Relaxed structures from a DFT study of a free-standing (001) film of 6 cation layers cut from monoclinic (P21/c) Hf0.5Zr0.5O2; Hf and Zr in alternate planes, with 1 NH3 taken up on each face per 27 Å² cell

They can include metastable forms, forms that only their symmetry keeps from distorting, and reference structures, such as a clean host or a free molecule. Many lattices were held, and may come from another functional. Learned potentials proposed many of the starting structures, and made any amorphous part.

A film (6 H, 6 Hf, 2 N, 24 O and 6 Zr atoms), relaxed in r2SCAN+rVV10:
44
Lattice="5.1087 0 0 0 5.2076 0 0 0 31.6" pbc="T T F"
H 4.337 4.158 7.005
H 3.168 3.135 7.495
N 3.818 3.843 7.817
O 4.481 1.214 8.234
H 0.562 5.19 8.407
O 1.184 4.479 8.714
Hf 3.051 0.189 9.168
Zr 0.027 2.736 9.387
O 1.85 1.811 9.624
O 3.606 3.928 10.489
O 4.088 1.257 10.762
O 0.807 3.421 11.378
Hf 2.525 2.385 11.668
Zr 4.775 4.953 12.111
O 1.401 0.823 12.343
O 3.171 3.832 13.081
O 3.668 1.316 13.321
O 0.389 4.338 14.028
Hf 2.131 0.192 14.284
Zr 4.333 2.784 14.712
O 0.964 1.719 14.978
O 2.75 3.917 15.684
O 3.247 1.227 15.915
O 5.063 3.411 16.651
Hf 1.7 2.363 16.895
Zr 3.902 4.96 17.322
O 0.531 0.833 17.599
O 2.329 3.843 18.279
O 2.826 1.326 18.517
O 4.628 4.349 19.282
Hf 1.262 0.199 19.495
Zr 3.511 2.768 19.939
O 0.11 1.715 20.243
O 1.909 3.888 20.841
O 2.388 1.215 21.109
O 4.186 3.337 21.999
Hf 0.896 2.415 22.201
Zr 2.971 4.959 22.46
O 4.862 0.721 22.899
H 0.366 0.001 23.205
O 1.528 3.954 23.372
N 2.196 1.367 23.776
H 2.871 2.056 24.09
H 1.674 1.076 24.595

A film (6 H, 6 Hf, 2 N, 24 O and 6 Zr atoms), relaxed in r2SCAN+rVV10:
44
Lattice="5.1087 0 0 0 5.2076 0 0 0 31.6" pbc="T T F"
H 4.353 4.182 7.016
H 3.184 3.158 7.505
N 3.834 3.866 7.828
O 4.497 1.237 8.244
H 0.578 0.006 8.419
O 1.199 4.502 8.727
Hf 3.066 0.212 9.179
Zr 0.043 2.758 9.398
O 1.867 1.834 9.635
O 3.622 3.951 10.501
O 4.104 1.279 10.773
O 0.821 3.441 11.392
Hf 2.541 2.407 11.679
Zr 4.791 4.974 12.123
O 1.418 0.843 12.352
O 3.185 3.854 13.093
O 3.684 1.34 13.331
O 0.4 4.365 14.044
Hf 2.147 0.214 14.294
Zr 4.348 2.806 14.724
O 0.983 1.747 14.984
O 2.765 3.939 15.697
O 3.264 1.247 15.922
O 5.072 3.42 16.67
Hf 1.713 2.378 16.905
Zr 3.919 4.983 17.331
O 0.557 0.833 17.595
O 2.342 3.86 18.294
O 2.842 1.347 18.522
O 4.636 4.384 19.3
Hf 1.286 0.202 19.505
Zr 3.51 2.804 19.945
O 0.141 1.751 20.223
O 1.942 3.927 20.872
O 2.421 1.237 21.103
O 4.199 3.356 22
Hf 0.855 2.323 22.188
Zr 3.113 5.048 22.444
O 4.866 0.748 22.822
O 1.484 3.955 23.441
H 0.793 4.665 23.383
N 2.22 1.372 23.784
H 2.896 2.053 24.113
H 1.657 1.106 24.584

A film (6 H, 6 Hf, 2 N, 24 O and 6 Zr atoms), relaxed in r2SCAN+rVV10:
44
Lattice="5.1087 0 0 0 5.2076 0 0 0 32.3" pbc="T T F"
H 4.37 4.187 7.006
H 3.2 3.164 7.496
N 3.851 3.872 7.818
O 4.514 1.242 8.237
H 0.594 0.012 8.408
O 1.217 4.508 8.715
Hf 3.083 0.218 9.17
Zr 0.059 2.766 9.389
O 1.883 1.84 9.627
O 3.639 3.959 10.491
O 4.12 1.288 10.766
O 0.841 3.453 11.377
Hf 2.556 2.415 11.671
Zr 4.807 4.982 12.113
O 1.431 0.857 12.348
O 3.203 3.861 13.083
O 3.699 1.343 13.33
O 0.425 4.363 14.023
Hf 2.162 0.224 14.291
Zr 4.364 2.819 14.712
O 0.992 1.743 14.987
O 2.785 3.953 15.688
O 3.276 1.268 15.936
O 5.107 3.454 16.631
Hf 1.724 2.386 16.906
Zr 3.942 4.985 17.324
O 0.563 0.869 17.611
O 2.367 3.862 18.289
O 2.847 1.337 18.576
O 4.7 4.333 19.222
Hf 1.291 0.223 19.533
Zr 3.513 2.837 19.939
O 0.125 1.721 20.243
O 1.99 3.98 20.866
O 2.428 1.281 21.287
O 4.372 3.587 21.816
Hf 0.828 2.398 22.17
Zr 3.14 4.966 22.55
O 4.879 0.927 23.008
O 1.98 3.505 23.43
H 2.462 1.907 24.424
N 2.417 0.881 24.51
H 1.45 0.606 24.673
H 2.988 0.586 25.294
